Relaxed structures from a DFT study of SiF2 adsorbed on Si-terminated tetragonal WSi2(112)

They can include metastable forms and reference structures, such as a clean host or a free molecule. Learned potentials proposed many of the starting structures, and made any amorphous part.

A slab (F2Si61W24), relaxed in rev-vdW-DF2 with the first 48 atoms held:
87
Lattice="12.8777 0 0 -3.2607 9.6582 0 0 0 25" pbc="T T F"
Si 3.079 3.092 6
Si 9.518 3.092 6
Si -0.154 6.311 6
Si 6.285 6.311 6
Si 3.051 9.531 6
Si 9.49 9.531 6
Si 5.51 2.3 6.67
Si 11.949 2.3 6.67
Si 2.276 5.519 6.67
Si 8.715 5.519 6.67
Si -0.957 8.739 6.67
Si 5.482 8.739 6.67
W 1.479 1.485 7.322
W 7.918 1.485 7.322
W 4.685 4.705 7.322
W 11.124 4.705 7.322
W 1.451 7.924 7.322
W 7.89 7.924 7.322
Si 3.887 0.671 7.973
Si 10.326 0.671 7.973
Si 0.654 3.89 7.973
Si 7.093 3.89 7.973
Si 3.86 7.109 7.973
Si 10.299 7.109 7.973
Si 3.085 3.098 8.643
Si 9.524 3.098 8.643
Si -0.148 6.317 8.643
Si 6.29 6.317 8.643
Si 3.057 9.537 8.643
Si 9.496 9.537 8.643
W 5.493 2.283 9.294
W 11.932 2.283 9.294
W 2.26 5.503 9.294
W 8.699 5.503 9.294
W -0.973 8.722 9.294
W 5.465 8.722 9.294
Si 1.462 1.468 9.946
Si 7.901 1.468 9.946
Si 4.668 4.688 9.946
Si 11.107 4.688 9.946
Si 1.435 7.907 9.946
Si 7.874 7.907 9.946
Si 3.893 0.676 10.616
Si 10.332 0.676 10.616
Si 0.66 3.896 10.616
Si 7.099 3.896 10.616
Si 3.866 7.115 10.616
Si 10.304 7.115 10.616
W 3.081 3.086 11.267
W 9.522 3.076 11.271
W -0.159 6.309 11.275
W 6.284 6.313 11.278
W 3.042 9.527 11.27
W 9.482 9.533 11.28
Si 5.501 2.3 11.879
Si 2.275 5.52 11.874
Si 8.715 5.513 11.88
Si -0.964 8.729 11.878
Si 5.458 8.75 11.854
Si 11.935 2.288 11.962
Si 1.494 1.48 12.672
Si 7.895 7.886 12.743
Si 7.887 1.451 12.767
Si 4.664 4.667 12.764
Si 11.127 4.664 12.755
Si 1.43 7.884 12.759
W 3.906 0.703 13.181
W 0.705 3.919 13.174
W 7.12 3.919 13.173
W 3.878 7.141 13.178
W 10.333 7.144 13.186
W 10.332 0.698 13.259
Si 3.088 3.04 13.892
Si 9.505 3.058 13.863
Si -0.154 6.238 13.901
Si 6.306 6.225 13.898
Si 3.044 9.49 13.888
Si 9.498 9.492 13.869
Si 5.708 8.537 14.296
Si 5.719 2.209 14.388
Si 2.471 5.427 14.359
Si 8.98 5.395 14.389
Si -0.704 8.61 14.376
Si -0.379 2.169 14.641
Si 10.762 1.069 15.734
F 9.724 1.841 16.706
F 8.008 9.529 16.7

A slab (F2Si61W24), relaxed in rev-vdW-DF2 with the first 48 atoms held:
87
Lattice="12.8777 0 0 -3.2607 9.6582 0 0 0 25" pbc="T T F"
Si 3.079 3.092 6
Si 9.518 3.092 6
Si -0.154 6.311 6
Si 6.285 6.311 6
Si 3.051 9.531 6
Si 9.49 9.531 6
Si 5.51 2.3 6.67
Si 11.949 2.3 6.67
Si 2.276 5.519 6.67
Si 8.715 5.519 6.67
Si -0.957 8.739 6.67
Si 5.482 8.739 6.67
W 1.479 1.485 7.322
W 7.918 1.485 7.322
W 4.685 4.705 7.322
W 11.124 4.705 7.322
W 1.451 7.924 7.322
W 7.89 7.924 7.322
Si 3.887 0.671 7.973
Si 10.326 0.671 7.973
Si 0.654 3.89 7.973
Si 7.093 3.89 7.973
Si 3.86 7.109 7.973
Si 10.299 7.109 7.973
Si 3.085 3.098 8.643
Si 9.524 3.098 8.643
Si -0.148 6.317 8.643
Si 6.29 6.317 8.643
Si 3.057 9.537 8.643
Si 9.496 9.537 8.643
W 5.493 2.283 9.294
W 11.932 2.283 9.294
W 2.26 5.503 9.294
W 8.699 5.503 9.294
W -0.973 8.722 9.294
W 5.465 8.722 9.294
Si 1.462 1.468 9.946
Si 7.901 1.468 9.946
Si 4.668 4.688 9.946
Si 11.107 4.688 9.946
Si 1.435 7.907 9.946
Si 7.874 7.907 9.946
Si 3.893 0.676 10.616
Si 10.332 0.676 10.616
Si 0.66 3.896 10.616
Si 7.099 3.896 10.616
Si 3.866 7.115 10.616
Si 10.304 7.115 10.616
W 3.076 3.091 11.286
W 9.514 3.087 11.271
W -0.161 6.315 11.277
W 6.277 6.308 11.27
W 3.043 9.528 11.27
W 9.497 9.527 11.279
Si 5.517 2.279 11.888
Si 11.954 2.291 11.877
Si 2.266 5.517 11.883
Si 8.708 5.51 11.87
Si -0.958 8.744 11.937
Si 5.479 8.738 11.883
Si 4.654 4.722 12.709
Si 1.46 1.457 12.769
Si 7.886 1.482 12.768
Si 11.081 4.682 12.753
Si 1.404 7.92 12.769
Si 7.846 7.909 12.762
W 3.947 0.718 13.249
W 10.359 0.702 13.181
W 0.685 3.921 13.185
W 7.142 3.938 13.178
W 3.889 7.139 13.177
W 10.314 7.113 13.161
Si 2.994 3.102 13.902
Si 9.467 3.097 13.888
Si -0.215 6.316 13.888
Si 6.234 6.329 13.889
Si 3.032 9.533 13.869
Si 9.416 9.551 13.881
Si 11.827 2.553 14.381
Si 5.337 2.719 14.351
Si 8.618 5.746 14.371
Si 2.146 5.795 14.389
Si 5.388 8.959 14.398
Si -1.277 8.808 14.563
Si 3.626 0.277 15.694
F 1.358 9.022 16.58
F 3.139 1.394 16.751

A slab (F2Si61W24), relaxed in rev-vdW-DF2 with the first 48 atoms held:
87
Lattice="12.8777 0 0 -3.2607 9.6582 0 0 0 25" pbc="T T F"
Si 3.079 3.092 6
Si 9.518 3.092 6
Si -0.154 6.311 6
Si 6.285 6.311 6
Si 3.051 9.531 6
Si 9.49 9.531 6
Si 5.51 2.3 6.67
Si 11.949 2.3 6.67
Si 2.276 5.519 6.67
Si 8.715 5.519 6.67
Si -0.957 8.739 6.67
Si 5.482 8.739 6.67
W 1.479 1.485 7.322
W 7.918 1.485 7.322
W 4.685 4.705 7.322
W 11.124 4.705 7.322
W 1.451 7.924 7.322
W 7.89 7.924 7.322
Si 3.887 0.671 7.973
Si 10.326 0.671 7.973
Si 0.654 3.89 7.973
Si 7.093 3.89 7.973
Si 3.86 7.109 7.973
Si 10.299 7.109 7.973
Si 3.085 3.098 8.643
Si 9.524 3.098 8.643
Si -0.148 6.317 8.643
Si 6.29 6.317 8.643
Si 3.057 9.537 8.643
Si 9.496 9.537 8.643
W 5.493 2.283 9.294
W 11.932 2.283 9.294
W 2.26 5.503 9.294
W 8.699 5.503 9.294
W -0.973 8.722 9.294
W 5.465 8.722 9.294
Si 1.462 1.468 9.946
Si 7.901 1.468 9.946
Si 4.668 4.688 9.946
Si 11.107 4.688 9.946
Si 1.435 7.907 9.946
Si 7.874 7.907 9.946
Si 3.893 0.676 10.616
Si 10.332 0.676 10.616
Si 0.66 3.896 10.616
Si 7.099 3.896 10.616
Si 3.866 7.115 10.616
Si 10.304 7.115 10.616
W 3.078 3.085 11.27
W 9.514 3.084 11.272
W -0.159 6.318 11.279
W 6.278 6.307 11.274
W 3.049 9.529 11.287
W 9.492 9.524 11.275
Si 5.488 2.307 11.886
Si 11.948 2.295 11.879
Si 2.269 5.522 11.881
Si 8.704 5.513 11.872
Si -0.953 8.739 11.937
Si 5.474 8.733 11.883
Si 7.938 1.458 12.705
Si 1.47 1.438 12.769
Si 4.681 4.671 12.755
Si 11.109 4.661 12.758
Si 1.42 7.903 12.77
Si 7.872 7.885 12.752
W 3.934 0.73 13.248
W 10.361 0.705 13.184
W 0.685 3.918 13.178
W 7.139 3.94 13.179
W 3.886 7.142 13.184
W 10.301 7.125 13.161
Si 9.537 3.041 13.893
Si 3.085 3.061 13.865
Si -0.132 6.233 13.879
Si 6.284 6.253 13.895
Si 3.06 9.442 13.903
Si 9.495 9.477 13.889
Si 5.934 2.123 14.348
Si -0.69 2.195 14.386
Si 2.543 5.388 14.393
Si 8.957 5.411 14.37
Si 5.761 8.605 14.383
Si -0.884 8.413 14.561
Si 3.49 0.405 15.692
F 2.575 1.396 16.579
F 1.35 9.579 16.75

A slab (F2Si61W24), relaxed in rev-vdW-DF2 with the first 48 atoms held:
87
Lattice="12.8777 0 0 -3.2607 9.6582 0 0 0 25" pbc="T T F"
Si 3.079 3.092 6
Si 9.518 3.092 6
Si -0.154 6.311 6
Si 6.285 6.311 6
Si 3.051 9.531 6
Si 9.49 9.531 6
Si 5.51 2.3 6.67
Si 11.949 2.3 6.67
Si 2.276 5.519 6.67
Si 8.715 5.519 6.67
Si -0.957 8.739 6.67
Si 5.482 8.739 6.67
W 1.479 1.485 7.322
W 7.918 1.485 7.322
W 4.685 4.705 7.322
W 11.124 4.705 7.322
W 1.451 7.924 7.322
W 7.89 7.924 7.322
Si 3.887 0.671 7.973
Si 10.326 0.671 7.973
Si 0.654 3.89 7.973
Si 7.093 3.89 7.973
Si 3.86 7.109 7.973
Si 10.299 7.109 7.973
Si 3.085 3.098 8.643
Si 9.524 3.098 8.643
Si -0.148 6.317 8.643
Si 6.29 6.317 8.643
Si 3.057 9.537 8.643
Si 9.496 9.537 8.643
W 5.493 2.283 9.294
W 11.932 2.283 9.294
W 2.26 5.503 9.294
W 8.699 5.503 9.294
W -0.973 8.722 9.294
W 5.465 8.722 9.294
Si 1.462 1.468 9.946
Si 7.901 1.468 9.946
Si 4.668 4.688 9.946
Si 11.107 4.688 9.946
Si 1.435 7.907 9.946
Si 7.874 7.907 9.946
Si 3.893 0.676 10.616
Si 10.332 0.676 10.616
Si 0.66 3.896 10.616
Si 7.099 3.896 10.616
Si 3.866 7.115 10.616
Si 10.304 7.115 10.616
W 3.089 3.086 11.289
W 9.508 3.091 11.274
W -0.14 6.322 11.325
W 6.286 6.303 11.267
W 3.048 9.532 11.272
W 9.482 9.531 11.269
Si 5.503 2.288 11.88
Si 11.936 2.296 11.88
Si 2.258 5.522 11.93
Si 8.708 5.512 11.879
Si -0.953 8.729 11.882
Si 5.481 8.74 11.873
Si 1.426 1.466 12.735
Si 7.898 1.457 12.746
Si 4.699 4.681 12.692
Si 11.075 4.67 12.749
Si 1.459 7.919 12.732
Si 7.86 7.898 12.752
W 3.917 0.701 13.187
W 10.352 0.704 13.188
W 0.668 3.9 13.164
W 7.115 3.921 13.185
W 3.912 7.135 13.159
W 10.32 7.145 13.174
Si 3.039 3.014 13.897
Si 9.487 3.095 13.895
Si -0.274 6.245 13.933
Si 6.273 6.295 13.882
Si 3.046 9.48 13.888
Si 9.429 9.539 13.882
Si 5.691 2.22 14.386
Si 11.915 2.458 14.389
Si 8.715 5.63 14.393
Si 5.54 8.76 14.371
Si -1.103 8.989 14.369
Si 2.67 5.31 14.464
Si 1.104 6.277 15.865
F 1.469 7.649 16.627
F 0.342 5.417 16.993

A slab (F2Si61W24), relaxed in rev-vdW-DF2 with the first 48 atoms held:
87
Lattice="12.8777 0 0 -3.2607 9.6582 0 0 0 25" pbc="T T F"
Si 3.079 3.092 6
Si 9.518 3.092 6
Si -0.154 6.311 6
Si 6.285 6.311 6
Si 3.051 9.531 6
Si 9.49 9.531 6
Si 5.51 2.3 6.67
Si 11.949 2.3 6.67
Si 2.276 5.519 6.67
Si 8.715 5.519 6.67
Si -0.957 8.739 6.67
Si 5.482 8.739 6.67
W 1.479 1.485 7.322
W 7.918 1.485 7.322
W 4.685 4.705 7.322
W 11.124 4.705 7.322
W 1.451 7.924 7.322
W 7.89 7.924 7.322
Si 3.887 0.671 7.973
Si 10.326 0.671 7.973
Si 0.654 3.89 7.973
Si 7.093 3.89 7.973
Si 3.86 7.109 7.973
Si 10.299 7.109 7.973
Si 3.085 3.098 8.643
Si 9.524 3.098 8.643
Si -0.148 6.317 8.643
Si 6.29 6.317 8.643
Si 3.057 9.537 8.643
Si 9.496 9.537 8.643
W 5.493 2.283 9.294
W 11.932 2.283 9.294
W 2.26 5.503 9.294
W 8.699 5.503 9.294
W -0.973 8.722 9.294
W 5.465 8.722 9.294
Si 1.462 1.468 9.946
Si 7.901 1.468 9.946
Si 4.668 4.688 9.946
Si 11.107 4.688 9.946
Si 1.435 7.907 9.946
Si 7.874 7.907 9.946
Si 3.893 0.676 10.616
Si 10.332 0.676 10.616
Si 0.66 3.896 10.616
Si 7.099 3.896 10.616
Si 3.866 7.115 10.616
Si 10.304 7.115 10.616
W 3.047 9.527 11.221
W 3.083 3.091 11.279
W 9.518 3.095 11.262
W -0.152 6.312 11.273
W 6.277 6.311 11.273
W 9.49 9.528 11.267
Si 5.501 2.301 11.889
Si 11.95 2.3 11.882
Si 2.28 5.515 11.875
Si 8.714 5.525 11.879
Si 5.492 8.723 11.888
Si -0.974 8.755 11.878
Si 7.895 1.457 12.696
Si 1.411 7.859 12.721
Si 1.454 1.462 12.795
Si 4.693 4.663 12.791
Si 11.098 4.689 12.763
Si 7.85 7.911 12.829
W 3.937 0.707 13.2
W 10.333 0.707 13.168
W 0.683 3.922 13.175
W 7.132 3.895 13.173
W 10.329 7.145 13.178
W 3.895 7.16 13.201
Si 2.959 9.434 13.744
Si 3.094 3.038 13.908
Si 9.514 3.094 13.878
Si -0.159 6.249 13.905
Si 6.259 6.299 13.902
Si 9.474 9.516 13.879
Si 11.969 2.35 14.377
Si 2.506 5.417 14.357
Si 8.725 5.581 14.366
Si -0.723 8.627 14.363
Si 5.938 2.1 14.588
Si 5.298 9.133 14.577
Si 7.315 0.85 16.16
F 8.279 1.808 17.03
F 3.201 9.652 17.224
